Relaxed structures: CsKNaP

One point defect at a time was put into CsKNaP: K-on-Na antisite; K vacancy. The perfect cell has 32 atoms. Its lattice was held, and the atoms relaxed.

A neutral K-on-Na antisite in CsKNaP (P-3m1), 32-atom cell, relaxed in r2SCAN:
{"group": "P3m1", "cell": {"a": 10.448, "c": 11.849}, "sites": [["Cs", "1b", "1/3", "2/3", 0.8854], ["Cs", "1c", "2/3", "1/3", 0.109], ["Cs", "3d", 0.1694, 0.3388, 0.1134], ["Cs", "3d", 0.3327, 0.1663, 0.8882], ["K", "1a", 0, 0, 0.2863], ["K", "1b", "1/3", "2/3", 0.5779], ["K", "1c", "2/3", "1/3", 0.4231], ["K", "3d", 0.1693, 0.3385, 0.4242], ["K", "3d", 0.3369, 0.1685, 0.5767], ["Na", "1a", 0, 0, 0.7097], ["Na", "3d", 0.5004, 0.0009, 0.712], ["Na", "3d", 0.5028, 0.0055, 0.2885], ["P", "1b", "1/3", "2/3", 0.2841], ["P", "1c", "2/3", "1/3", 0.7189], ["P", "3d", 0.1668, 0.3337, 0.715], ["P", "3d", 0.3457, 0.1729, 0.2839]]}

A neutral K-on-Na antisite in CsKNaP (P-3m1), 32-atom cell, relaxed in PBEsol:
{"group": "P3m1", "cell": {"a": 10.361, "c": 11.656}, "sites": [["Cs", "1b", "1/3", "2/3", 0.8864], ["Cs", "1c", "2/3", "1/3", 0.1086], ["Cs", "3d", 0.1695, 0.339, 0.1123], ["Cs", "3d", 0.3329, 0.1665, 0.8889], ["K", "1a", 0, 0, 0.2843], ["K", "1b", "1/3", "2/3", 0.5787], ["K", "1c", "2/3", "1/3", 0.4222], ["K", "3d", 0.1696, 0.3391, 0.4244], ["K", "3d", 0.3367, 0.1684, 0.5766], ["Na", "1a", 0, 0, 0.7117], ["Na", "3d", 0.5005, 0.001, 0.7138], ["Na", "3d", 0.5024, 0.0047, 0.2866], ["P", "1b", "1/3", "2/3", 0.2817], ["P", "1c", "2/3", "1/3", 0.721], ["P", "3d", 0.1669, 0.3338, 0.7178], ["P", "3d", 0.3449, 0.1725, 0.2813]]}

A neutral K vacancy in CsKNaP (P-3m1), 32-atom cell, spin-polarized, relaxed in r2SCAN:
{"group": "P3m1", "cell": {"a": 10.448, "c": 11.849}, "sites": [["Cs", "1a", 0, 0, 0.1059], ["Cs", "1c", "2/3", "1/3", 0.8801], ["Cs", "3d", 0.1768, 0.3537, 0.8884], ["Cs", "3d", 0.5088, 0.0176, 0.1184], ["K", "1c", "2/3", "1/3", 0.5729], ["K", "3d", 0.007, 0.5035, 0.4236], ["K", "3d", 0.1467, 0.2934, 0.565], ["Na", "1b", "1/3", "2/3", 0.2764], ["Na", "1b", "1/3", "2/3", 0.6834], ["Na", "3d", 0.2959, 0.1479, 0.3041], ["Na", "3d", 0.3329, 0.1665, 0.7209], ["P", "1a", 0, 0, 0.7474], ["P", "1c", "2/3", "1/3", 0.2962], ["P", "3d", 0.171, 0.3419, 0.2753], ["P", "3d", 0.5006, 0.0013, 0.7091]]}

A neutral K vacancy in CsKNaP (P-3m1), 32-atom cell, spin-polarized, relaxed in PBEsol:
{"group": "P3m1", "cell": {"a": 10.361, "c": 11.656}, "sites": [["Cs", "1a", 0, 0, 0.1074], ["Cs", "1c", "2/3", "1/3", 0.8815], ["Cs", "3d", 0.177, 0.3541, 0.8884], ["Cs", "3d", 0.5088, 0.0176, 0.1178], ["K", "1c", "2/3", "1/3", 0.5723], ["K", "3d", 0.009, 0.5045, 0.4248], ["K", "3d", 0.144, 0.2881, 0.5631], ["Na", "1b", "1/3", "2/3", 0.2729], ["Na", "1b", "1/3", "2/3", 0.6823], ["Na", "3d", 0.3003, 0.1501, 0.3027], ["Na", "3d", 0.3333, 0.1667, 0.7237], ["P", "1a", 0, 0, 0.7502], ["P", "1c", "2/3", "1/3", 0.2931], ["P", "3d", 0.171, 0.3421, 0.2731], ["P", "3d", 0.5007, 0.0015, 0.7119]]}
